Relaxed point defects in Cu2HgSiSe2S2 (C2)

Each is one defect in a periodic cell, named by the atoms that it adds and removes. Nearby atoms may have rearranged, and its site needn't be the most stable one. Unless it was free, the lattice is the bulk crystal's, which may come from another functional.

Cu in place of one Si atom (Cu13Hg6S12Se12Si5, charge -3), loosely relaxed in r2SCAN:
48
Lattice="3.3774 -8.4078 4.9871 3.3774 8.4078 4.9871 -5.1453 0 9.9773" pbc="T T T"
S 0.641 1.253 2.096
Cu 1.097 -2.85 3.641
Cu 1.166 2.802 3.61
Se -0.475 -1.17 4.28
Hg 3.233 0.018 4.956
Hg 3.206 5.76 4.95
Se 1.421 -4.051 5.727
Se 1.321 1.658 5.758
Cu -0.326 -0.091 6.39
S 3.812 -1.551 6.972
S -2.107 1.272 7.003
S 3.85 4.086 6.985
Cu 2.092 -8.204 7.48
Si 2.095 -2.745 7.48
Si 2.096 2.964 7.479
S 0.375 -1.555 7.992
S 0.341 4.082 7.982
Cu -1.441 -2.818 8.606
Cu 4.5 -0.086 8.58
Cu -1.443 2.769 8.59
Se 2.768 -4.041 9.242
Se -3.123 -1.176 9.236
Se 2.864 1.666 9.208
Hg 0.655 -5.696 9.749
Hg 0.953 0.017 10.001
Hg 0.989 5.758 10.004
Se -1.198 -3.992 10.726
Se 4.672 -1.178 10.682
Se -1.09 1.605 10.696
Cu 3.094 -2.852 11.332
Cu -2.812 -0.018 11.355
Cu 3.013 2.803 11.359
S 1.286 -1.576 12.03
S 1.245 4.093 12.025
Si -0.477 -8.283 12.468
Si -0.477 -2.7 12.469
Si -0.479 2.929 12.471
S -2.241 -1.577 12.909
S 3.543 1.247 12.864
S -2.209 4.088 12.917
Cu 1.851 -0.021 13.589
Se 0.242 -3.988 14.216
Se 0.134 1.608 14.248
Hg -1.609 -5.707 15.177
Se 2.172 -1.182 15.706
Cu 0.48 -2.82 16.336
Cu 0.482 2.764 16.355
S 1.147 1.263 17.937

Cu in place of one Si atom (Cu13Hg6S12Se12Si5, charge -1), loosely relaxed in r2SCAN:
48
Lattice="3.3774 -8.4078 4.9871 3.3774 8.4078 4.9871 -5.1453 0 9.9773" pbc="T T T"
S 0.643 1.244 2.065
Cu 1.178 2.782 3.599
Cu 1.078 -2.853 3.654
Se -0.456 -1.131 4.299
Hg 3.223 0.019 4.94
Hg 3.22 5.798 4.923
Se 1.394 -4.033 5.74
Se 1.311 1.665 5.762
Cu -0.327 -0.097 6.406
S 3.819 -1.539 6.951
S -2.099 1.28 7.023
S 3.829 4.126 6.972
Cu 2.101 -8.162 7.476
Si 2.092 -2.698 7.48
Si 2.095 2.975 7.483
S 0.362 -1.546 8.015
S 0.359 4.123 7.994
Cu -1.464 -2.824 8.6
Cu 4.493 -0.089 8.573
Cu -1.418 2.817 8.588
Se 2.785 -4.022 9.225
Se -3.13 -1.177 9.233
Se 2.872 1.674 9.214
Hg 0.715 -5.712 9.826
Hg 0.956 0.022 10.014
Hg 0.962 5.801 10.024
Se -1.181 -4.016 10.703
Se 4.652 -1.145 10.673
Se -1.096 1.606 10.682
Cu 3.092 -2.848 11.321
Cu -2.805 -0.007 11.342
Cu 3.021 2.775 11.394
S 1.278 -1.58 12.047
S 1.262 4.083 12.017
Si -0.479 -8.271 12.471
Si -0.481 -2.728 12.467
Si -0.476 2.91 12.468
S -2.246 -1.588 12.894
S 3.547 1.216 12.908
S -2.213 4.084 12.919
Cu 1.835 -0.009 13.614
Se 0.221 -4.01 14.234
Se 0.137 1.606 14.26
Hg -1.666 -5.718 15.101
Se 2.175 -1.188 15.715
Cu 0.489 -2.825 16.339
Cu 0.45 2.815 16.352
S 1.133 1.273 17.916

Cu in place of one Si atom (Cu13Hg6S12Se12Si5, charge +1, atomic moments summing to 1.7 μB), relaxed in r2SCAN:
48
Lattice="3.3774 -8.4078 4.9871 3.3774 8.4078 4.9871 -5.1453 0 9.9773" pbc="T T T"
S 0.59 1.277 2.041
Cu 1.155 2.805 3.547
Cu 1.079 -2.866 3.657
Se -0.495 -1.209 4.309
Hg 3.271 -0.001 4.958
Hg 3.248 5.699 4.952
Se 1.407 -4.049 5.73
Se 1.344 1.65 5.715
Cu -0.309 -0.065 6.377
S 3.833 -1.55 6.991
S -2.089 1.274 7.025
S 3.837 4.093 6.988
Cu 2.112 -8.293 7.48
Si 2.09 -2.718 7.483
Si 2.099 2.918 7.481
S 0.342 -1.554 7.979
S 0.362 4.091 7.966
Cu -1.496 -2.788 8.613
Cu 4.483 -0.057 8.596
Cu -1.436 2.829 8.578
Se 2.781 -4.043 9.237
Se -3.174 -1.178 9.258
Se 2.848 1.661 9.258
Hg 0.712 -5.688 9.866
Hg 0.908 0.009 9.997
Hg 0.927 5.701 10.002
Se -1.184 -3.994 10.696
Se 4.683 -1.204 10.664
Se -1.129 1.624 10.675
Cu 3.099 -2.851 11.314
Cu -2.818 0.026 11.343
Cu 3.052 2.797 11.446
S 1.284 -1.569 12.026
S 1.269 4.087 12.026
Si -0.477 -8.284 12.46
Si -0.482 -2.718 12.469
Si -0.469 2.905 12.466
S -2.262 -1.574 12.903
S 3.609 1.239 12.923
S -2.201 4.086 12.921
Cu 1.853 0.02 13.595
Se 0.229 -3.983 14.242
Se 0.175 1.611 14.263
Hg -1.66 -5.684 15.057
Se 2.203 -1.193 15.684
Cu 0.516 -2.797 16.345
Cu 0.477 2.819 16.353
S 1.132 1.264 17.91

Cu in place of one Si atom (Cu13Hg6S12Se12Si5, charge +3), loosely relaxed in r2SCAN:
48
Lattice="3.3774 -8.4078 4.9871 3.3774 8.4078 4.9871 -5.1453 0 9.9773" pbc="T T T"
S 0.584 1.281 2.016
Cu 1.147 2.796 3.537
Cu 1.083 -2.862 3.642
Se -0.489 -1.212 4.287
Hg 3.288 -0.004 4.947
Hg 3.26 5.681 4.933
Se 1.41 -4.049 5.713
Se 1.351 1.648 5.698
Cu -0.302 -0.064 6.353
S 3.839 -1.545 6.993
S -2.085 1.263 7.028
S 3.838 4.091 6.986
Cu 2.104 -8.266 7.486
Si 2.094 -2.713 7.477
Si 2.099 2.91 7.477
S 0.339 -1.553 7.959
S 0.363 4.098 7.965
Cu -1.479 -2.796 8.615
Cu 4.483 -0.066 8.612
Cu -1.415 2.826 8.584
Se 2.791 -4.047 9.235
Se -3.172 -1.194 9.26
Se 2.843 1.653 9.26
Hg 0.72 -5.681 9.926
Hg 0.906 -0.003 9.997
Hg 0.919 5.698 10.014
Se -1.199 -3.997 10.693
Se 4.699 -1.211 10.675
Se -1.13 1.613 10.666
Cu 3.114 -2.857 11.311
Cu -2.83 0.039 11.332
Cu 3.053 2.811 11.423
S 1.291 -1.573 12.013
S 1.265 4.091 12.02
Si -0.479 -8.3 12.459
Si -0.485 -2.718 12.46
Si -0.48 2.904 12.459
S -2.255 -1.562 12.901
S 3.616 1.28 12.929
S -2.226 4.095 12.889
Cu 1.87 0.034 13.558
Se 0.233 -3.993 14.228
Se 0.175 1.607 14.247
Hg -1.671 -5.687 14.999
Se 2.205 -1.185 15.653
Cu 0.504 -2.786 16.298
Cu 0.459 2.806 16.336
S 1.125 1.254 17.905

Cu in place of one Si atom (Cu13Hg6S12Se12Si5, charge -2, atomic moments summing to 0.9 μB), loosely relaxed in r2SCAN:
48
Lattice="3.3774 -8.4078 4.9871 3.3774 8.4078 4.9871 -5.1453 0 9.9773" pbc="T T T"
S 0.654 1.236 2.08
Cu 1.17 2.787 3.607
Cu 1.086 -2.855 3.652
Se -0.459 -1.144 4.303
Hg 3.232 0.021 4.947
Hg 3.213 5.781 4.941
Se 1.406 -4.047 5.733
Se 1.318 1.659 5.765
Cu -0.329 -0.083 6.416
S 3.814 -1.551 6.957
S -2.104 1.281 7.02
S 3.836 4.108 6.977
Cu 2.098 -8.193 7.479
Si 2.094 -2.727 7.48
Si 2.096 2.97 7.482
S 0.372 -1.555 8.005
S 0.355 4.106 7.989
Cu -1.45 -2.823 8.6
Cu 4.504 -0.08 8.554
Cu -1.423 2.794 8.595
Se 2.775 -4.039 9.231
Se -3.128 -1.182 9.233
Se 2.869 1.661 9.204
Hg 0.68 -5.71 9.787
Hg 0.953 0.019 10.009
Hg 0.975 5.783 10.01
Se -1.19 -4.008 10.71
Se 4.656 -1.154 10.662
Se -1.094 1.605 10.693
Cu 3.096 -2.855 11.318
Cu -2.797 -0.026 11.35
Cu 3.022 2.779 11.371
S 1.281 -1.589 12.033
S 1.26 4.083 12.017
Si -0.476 -8.28 12.469
Si -0.478 -2.725 12.468
Si -0.476 2.922 12.469
S -2.24 -1.592 12.906
S 3.538 1.22 12.889
S -2.212 4.082 12.921
Cu 1.834 -0.029 13.598
Se 0.231 -4.004 14.23
Se 0.139 1.607 14.249
Hg -1.636 -5.72 15.14
Se 2.177 -1.19 15.71
Cu 0.485 -2.825 16.34
Cu 0.462 2.789 16.347
S 1.143 1.271 17.918

Cu in place of one Si atom (Cu13Hg6S12Se12Si5, atomic moments summing to 2.6 μB), loosely relaxed in r2SCAN:
48
Lattice="3.3774 -8.4078 4.9871 3.3774 8.4078 4.9871 -5.1453 0 9.9773" pbc="T T T"
S 0.607 1.273 2.061
Cu 1.158 2.806 3.578
Cu 1.093 -2.861 3.657
Se -0.472 -1.189 4.302
Hg 3.24 5.729 4.948
Hg 3.266 0.023 4.953
Se 1.408 -4.047 5.732
Se 1.333 1.653 5.737
Cu -0.32 -0.07 6.393
S 3.822 -1.54 6.981
S -2.096 1.279 7.027
S 3.832 4.101 6.99
Cu 2.097 -8.251 7.492
Si 2.093 -2.716 7.481
Si 2.095 2.942 7.482
S 0.358 -1.549 7.986
S 0.356 4.099 7.976
Cu -1.466 -2.796 8.611
Cu 4.497 -0.066 8.585
Cu -1.428 2.817 8.59
Se 2.776 -4.037 9.235
Se -3.153 -1.178 9.248
Se 2.852 1.663 9.236
Hg 0.69 -5.687 9.855
Hg 0.92 0.021 10.002
Hg 0.941 5.736 10.007
Se -1.193 -3.991 10.706
Se 4.669 -1.189 10.673
Se -1.124 1.62 10.685
Cu 3.093 -2.857 11.316
Cu -2.816 0.016 11.348
Cu 3.023 2.812 11.404
S 1.283 -1.568 12.028
S 1.25 4.103 12.024
Si -0.48 -8.279 12.468
Si -0.48 -2.715 12.469
Si -0.48 2.922 12.467
S -2.245 -1.571 12.912
S 3.581 1.266 12.905
S -2.215 4.095 12.916
Cu 1.853 0.015 13.595
Se 0.232 -3.986 14.236
Se 0.165 1.623 14.252
Hg -1.648 -5.693 15.078
Se 2.188 -1.185 15.695
Cu 0.493 -2.8 16.336
Cu 0.461 2.811 16.348
S 1.133 1.274 17.912

Cu in place of one Si atom (Cu13Hg6S12Se12Si5, charge +2, atomic moments summing to 0.8 μB), loosely relaxed in r2SCAN:
48
Lattice="3.3774 -8.4078 4.9871 3.3774 8.4078 4.9871 -5.1453 0 9.9773" pbc="T T T"
S 0.578 1.266 2.034
Cu 1.141 2.801 3.535
Cu 1.071 -2.843 3.658
Se -0.494 -1.183 4.308
Hg 3.247 5.703 4.943
Hg 3.269 0.011 4.955
Se 1.388 -4.031 5.732
Se 1.338 1.665 5.711
Cu -0.304 -0.053 6.375
S 3.833 -1.533 6.989
S -2.093 1.275 7.03
S 3.823 4.113 6.996
Cu 2.091 -8.291 7.478
Si 2.086 -2.693 7.484
Si 2.088 2.928 7.486
S 0.332 -1.54 7.984
S 0.357 4.116 7.982
Cu -1.505 -2.776 8.625
Cu 4.476 -0.039 8.596
Cu -1.431 2.842 8.581
Se 2.782 -4.025 9.234
Se -3.183 -1.174 9.267
Se 2.837 1.666 9.265
Hg 0.715 -5.676 9.899
Hg 0.904 0.006 10.011
Hg 0.921 5.722 10.023
Se -1.193 -3.988 10.7
Se 4.683 -1.192 10.656
Se -1.136 1.623 10.671
Cu 3.103 -2.843 11.318
Cu -2.824 0.036 11.344
Cu 3.036 2.808 11.442
S 1.293 -1.562 12.044
S 1.259 4.1 12.032
Si -0.483 -8.279 12.473
Si -0.481 -2.715 12.473
Si -0.483 2.91 12.47
S -2.258 -1.565 12.905
S 3.605 1.263 12.936
S -2.226 4.094 12.912
Cu 1.857 0.04 13.605
Se 0.223 -3.984 14.249
Se 0.165 1.625 14.27
Hg -1.684 -5.675 15.049
Se 2.201 -1.177 15.684
Cu 0.516 -2.779 16.332
Cu 0.454 2.838 16.363
S 1.127 1.278 17.917

Cu in place of one Si atom (Cu13Hg6S12Se12Si5, charge +2, atomic moments summing to 0.8 μB), relaxed in HSE06:
48
Lattice="3.3774 -8.4078 4.9871 3.3774 8.4078 4.9871 -5.1453 0 9.9773" pbc="T T T"
S 0.564 1.279 2.014
Cu 1.133 2.799 3.538
Cu 1.082 -2.85 3.652
Se -0.5 -1.206 4.315
Hg 3.262 0.022 4.948
Hg 3.264 5.69 4.932
Se 1.392 -4.025 5.745
Se 1.344 1.657 5.729
Cu -0.31 -0.058 6.387
S 3.814 -1.533 6.954
S -2.112 1.275 7.017
S 3.804 4.11 6.981
Cu 2.089 -8.305 7.475
Si 2.086 -2.676 7.484
Si 2.087 2.92 7.49
S 0.355 -1.53 8.011
S 0.378 4.122 7.997
Cu -1.495 -2.779 8.628
Cu 4.472 -0.044 8.574
Cu -1.428 2.842 8.58
Se 2.769 -4.023 9.216
Se -3.2 -1.179 9.259
Se 2.829 1.661 9.256
Hg 0.712 -5.654 9.923
Hg 0.911 0.016 10.021
Hg 0.904 5.714 10.032
Se 4.693 -1.214 10.642
Se -1.178 -3.99 10.717
Se -1.12 1.619 10.681
Cu 3.093 -2.848 11.314
Cu -2.825 0.048 11.341
Cu 3.04 2.811 11.448
S 1.275 -1.557 12.037
S 1.24 4.092 12.022
Si -0.483 -8.281 12.474
Si -0.479 -2.718 12.474
Si -0.487 2.903 12.472
S -2.236 -1.559 12.911
S -2.215 4.084 12.922
S 3.622 1.281 12.965
Cu 1.857 0.058 13.605
Se 0.211 -3.991 14.235
Se 0.149 1.623 14.263
Hg -1.685 -5.653 15.029
Se 2.222 -1.173 15.686
Cu 0.519 -2.779 16.326
Cu 0.459 2.837 16.368
S 1.143 1.272 17.936

Cu in place of one Si atom (Cu13Hg6S12Se12Si5, charge +1, atomic moments summing to 1.7 μB), relaxed in HSE06:
48
Lattice="3.3774 -8.4078 4.9871 3.3774 8.4078 4.9871 -5.1453 0 9.9773" pbc="T T T"
S 0.578 1.292 2.023
Cu 1.155 2.804 3.555
Cu 1.085 -2.873 3.656
Se -0.499 -1.223 4.316
Hg 3.261 0.004 4.945
Hg 3.263 5.699 4.937
Se 1.413 -4.042 5.746
Se 1.354 1.642 5.735
Cu -0.314 -0.071 6.39
S 3.81 -1.545 6.957
S -2.112 1.267 7
S 3.818 4.1 6.972
Cu 2.11 -8.294 7.477
Si 2.088 -2.694 7.485
Si 2.101 2.915 7.483
S 0.361 -1.544 8.011
S 0.382 4.092 7.982
Cu -1.493 -2.786 8.627
Cu 4.49 -0.067 8.582
Cu -1.436 2.818 8.566
Se 2.772 -4.037 9.218
Se 2.846 1.65 9.241
Se -3.191 -1.175 9.252
Hg 0.715 -5.669 9.89
Hg 0.908 0.027 10.002
Hg 0.909 5.695 10.009
Se -1.172 -4.004 10.713
Se 4.685 -1.226 10.661
Se -1.108 1.626 10.684
Cu 3.081 -2.854 11.314
Cu -2.818 0.041 11.34
Cu 3.06 2.796 11.443
S 1.257 -1.559 12.016
S 1.266 4.081 12.022
Si -0.476 -8.292 12.458
Si -0.48 -2.722 12.467
Si -0.461 2.898 12.469
S -2.243 -1.572 12.904
S -2.182 4.078 12.93
S 3.612 1.248 12.951
Cu 1.848 0.028 13.604
Se 0.222 -3.989 14.222
Se 0.154 1.602 14.258
Hg -1.652 -5.668 15.028
Se 2.222 -1.2 15.691
Cu 0.51 -2.798 16.341
Cu 0.474 2.816 16.36
S 1.154 1.259 17.929

Cu in place of one Si atom (Cu13Hg6S12Se12Si5, atomic moments summing to 2.5 μB), relaxed in HSE06:
48
Lattice="3.3774 -8.4078 4.9871 3.3774 8.4078 4.9871 -5.1453 0 9.9773" pbc="T T T"
S 0.582 1.277 2.037
Cu 1.145 2.806 3.567
Cu 1.107 -2.87 3.659
Se -0.473 -1.215 4.308
Hg 3.265 0.033 4.949
Hg 3.254 5.726 4.95
Se 1.423 -4.045 5.749
Se 1.343 1.65 5.744
Cu -0.323 -0.072 6.401
S 3.807 -1.539 6.954
S -2.12 1.273 6.998
S 3.812 4.101 6.976
Cu 2.095 -8.276 7.49
Si 2.092 -2.7 7.483
Si 2.094 2.935 7.482
S 0.373 -1.544 8.014
S 0.374 4.099 7.991
Cu -1.475 -2.794 8.615
Cu 4.501 -0.07 8.576
Cu -1.436 2.812 8.574
Se 2.762 -4.037 9.22
Se -3.18 -1.177 9.245
Se 2.843 1.657 9.225
Hg 0.691 -5.667 9.872
Hg 0.923 0.033 10.007
Hg 0.928 5.734 10.003
Se -1.181 -3.994 10.722
Se 4.668 -1.217 10.663
Se -1.107 1.623 10.69
Cu 3.079 -2.866 11.314
Cu -2.814 0.032 11.346
Cu 3.036 2.813 11.41
S 1.264 -1.56 12.02
S 1.238 4.097 12.006
Si -0.48 -8.284 12.469
Si -0.479 -2.714 12.47
Si -0.48 2.92 12.469
S -2.226 -1.563 12.921
S 3.603 1.274 12.925
S -2.203 4.091 12.933
Cu 1.852 0.031 13.598
Se 0.219 -3.989 14.222
Se 0.148 1.626 14.249
Hg -1.65 -5.673 15.061
Se 2.217 -1.18 15.697
Cu 0.504 -2.793 16.333
Cu 0.469 2.808 16.367
S 1.157 1.268 17.941

Cu in place of one Si atom (Cu13Hg6S12Se12Si5, charge -1), relaxed in HSE06:
48
Lattice="3.3774 -8.4078 4.9871 3.3774 8.4078 4.9871 -5.1453 0 9.9773" pbc="T T T"
S 0.648 1.215 2.03
Cu 1.172 2.765 3.581
Cu 1.076 -2.851 3.658
Se -0.461 -1.126 4.312
Hg 3.223 0.036 4.931
Hg 3.224 5.8 4.925
Se 1.407 -4.04 5.757
Se 1.322 1.663 5.772
Cu -0.329 -0.084 6.432
S 3.791 -1.539 6.923
S -2.123 1.286 7.003
S 3.802 4.135 6.96
Cu 2.096 -8.171 7.486
Si 2.09 -2.698 7.482
Si 2.095 2.971 7.485
S 0.385 -1.542 8.043
S 0.386 4.136 8.007
Cu 4.498 -0.082 8.543
Cu -1.466 -2.817 8.605
Cu -1.417 2.823 8.578
Se 2.772 -4.035 9.203
Se -3.158 -1.182 9.217
Se 2.865 1.666 9.203
Hg 0.706 -5.701 9.832
Hg 0.957 0.036 10.024
Hg 0.958 5.805 10.02
Se -1.167 -4.02 10.714
Se 4.661 -1.134 10.662
Se -1.067 1.617 10.686
Cu 3.098 -2.843 11.311
Cu -2.766 -0.016 11.329
Cu 3.03 2.766 11.406
S 1.255 -1.59 12.025
S 1.252 4.084 12.001
Si -0.478 -8.274 12.469
Si -0.481 -2.742 12.468
Si -0.475 2.916 12.468
S -2.223 -1.594 12.912
S 3.535 1.196 12.942
S -2.201 4.082 12.938
Cu 1.796 -0.021 13.624
Se 0.205 -4.013 14.228
Se 0.109 1.617 14.255
Hg -1.661 -5.709 15.095
Se 2.199 -1.193 15.727
Cu 0.49 -2.819 16.342
Cu 0.451 2.819 16.365
S 1.159 1.276 17.936

Cu in place of one Si atom (Cu13Hg6S12Se12Si5, charge -2, atomic moments summing to 0.9 μB), relaxed in HSE06:
48
Lattice="3.3774 -8.4078 4.9871 3.3774 8.4078 4.9871 -5.1453 0 9.9773" pbc="T T T"
S 0.666 1.215 2.04
Cu 1.166 2.777 3.587
Cu 1.084 -2.847 3.656
Se -0.465 -1.132 4.317
Hg 3.223 0.032 4.939
Hg 3.214 5.788 4.949
Se 1.428 -4.063 5.745
Se 1.327 1.658 5.775
Cu -0.33 -0.075 6.443
S 3.785 -1.555 6.927
S -2.132 1.282 6.995
S 3.81 4.119 6.967
Cu 2.097 -8.19 7.482
Si 2.093 -2.739 7.48
Si 2.096 2.967 7.483
S 0.397 -1.558 8.034
S 0.379 4.117 7.998
Cu 4.506 -0.075 8.526
Cu -1.453 -2.82 8.6
Cu -1.425 2.8 8.576
Se 2.755 -4.057 9.216
Se -3.154 -1.192 9.213
Se 2.863 1.662 9.196
Hg 0.685 -5.7 9.797
Hg 0.964 0.03 10.014
Hg 0.974 5.791 9.999
Se 4.662 -1.142 10.647
Se -1.176 -4.013 10.72
Se -1.061 1.613 10.69
Cu 3.099 -2.846 11.313
Cu -2.757 -0.037 11.326
Cu 3.03 2.773 11.392
S 1.258 -1.591 12.018
S 1.243 4.087 11.995
Si -0.477 -8.284 12.47
Si -0.478 -2.737 12.469
Si -0.475 2.923 12.468
S -2.217 -1.594 12.92
S 3.524 1.201 12.93
S -2.194 4.086 12.942
Cu 1.794 -0.042 13.621
Se 0.217 -4.009 14.222
Se 0.107 1.616 14.25
Hg -1.642 -5.71 15.131
Se 2.201 -1.2 15.73
Cu 0.487 -2.821 16.343
Cu 0.463 2.796 16.368
S 1.17 1.273 17.943

Cu in place of one Si atom (Cu13Hg6S12Se12Si5, charge -3), relaxed in HSE06:
48
Lattice="3.3774 -8.4078 4.9871 3.3774 8.4078 4.9871 -5.1453 0 9.9773" pbc="T T T"
S 0.649 1.255 2.072
Cu 1.097 -2.851 3.647
Cu 1.163 2.812 3.598
Se -0.475 -1.18 4.294
Hg 3.217 0.027 4.949
Hg 3.207 5.767 4.949
Se 1.453 -4.065 5.741
Se 1.322 1.654 5.768
Cu -0.341 -0.093 6.406
S 3.785 -1.552 6.942
S -2.139 1.278 6.978
S 3.818 4.093 6.973
Cu 2.093 -8.218 7.479
Si 2.094 -2.752 7.481
Si 2.096 2.953 7.48
S 0.399 -1.556 8.023
S 0.371 4.089 7.991
Cu -1.45 -2.81 8.608
Cu 4.516 -0.09 8.564
Cu -1.438 2.775 8.571
Se 2.735 -4.055 9.227
Se -3.154 -1.182 9.218
Se 2.865 1.661 9.199
Hg 0.648 -5.687 9.751
Hg 0.969 0.028 10.005
Hg 0.988 5.766 10.001
Se -1.189 -3.995 10.737
Se 4.672 -1.188 10.669
Se -1.062 1.605 10.694
Cu 3.092 -2.851 11.325
Cu -2.798 -0.021 11.341
Cu 3.017 2.812 11.374
S 1.261 -1.576 12.016
S 1.22 4.099 12.009
Si -0.477 -8.285 12.469
Si -0.476 -2.712 12.47
Si -0.478 2.921 12.47
S -2.217 -1.58 12.923
S 3.538 1.248 12.89
S -2.182 4.094 12.933
Cu 1.838 -0.024 13.605
Se 0.233 -3.99 14.208
Se 0.105 1.608 14.249
Hg -1.601 -5.697 15.174
Se 2.202 -1.189 15.725
Cu 0.487 -2.81 16.339
Cu 0.476 2.772 16.373
S 1.178 1.271 17.96

Cu in place of one Si atom (Cu13Hg6S12Se12Si5, charge +3), relaxed in HSE06:
48
Lattice="3.3774 -8.4078 4.9871 3.3774 8.4078 4.9871 -5.1453 0 9.9773" pbc="T T T"
S 0.565 1.297 1.995
Cu 1.138 2.796 3.542
Cu 1.09 -2.868 3.639
Se -0.491 -1.232 4.299
Hg 3.28 0.007 4.933
Hg 3.273 5.67 4.923
Se 1.413 -4.05 5.724
Se 1.358 1.642 5.713
Cu -0.298 -0.071 6.372
S 3.824 -1.541 6.956
S -2.103 1.253 7.006
S 3.816 4.094 6.97
Cu 2.098 -8.281 7.484
Si 2.095 -2.695 7.472
Si 2.097 2.905 7.477
S 0.36 -1.551 7.994
S 0.378 4.098 7.982
Cu -1.484 -2.792 8.62
Cu 4.486 -0.073 8.594
Cu -1.424 2.827 8.572
Se 2.78 -4.04 9.222
Se 2.837 1.644 9.242
Se -3.195 -1.193 9.26
Hg 0.721 -5.662 9.951
Hg 0.913 0.007 10.007
Hg 0.912 5.69 10.017
Se -1.182 -3.997 10.702
Se 4.699 -1.237 10.662
Se -1.115 1.611 10.666
Cu 3.1 -2.864 11.317
Cu -2.831 0.054 11.334
Cu 3.055 2.806 11.418
S 1.274 -1.564 12.017
S 1.253 4.083 12.007
Si -0.478 -8.304 12.46
Si -0.483 -2.722 12.46
Si -0.478 2.896 12.455
S -2.237 -1.561 12.902
S -2.21 4.08 12.905
S 3.628 1.297 12.953
Cu 1.872 0.053 13.573
Se 0.221 -3.992 14.22
Se 0.16 1.612 14.245
Hg -1.672 -5.669 14.97
Se 2.233 -1.188 15.659
Cu 0.517 -2.785 16.302
Cu 0.463 2.816 16.346
S 1.144 1.25 17.915
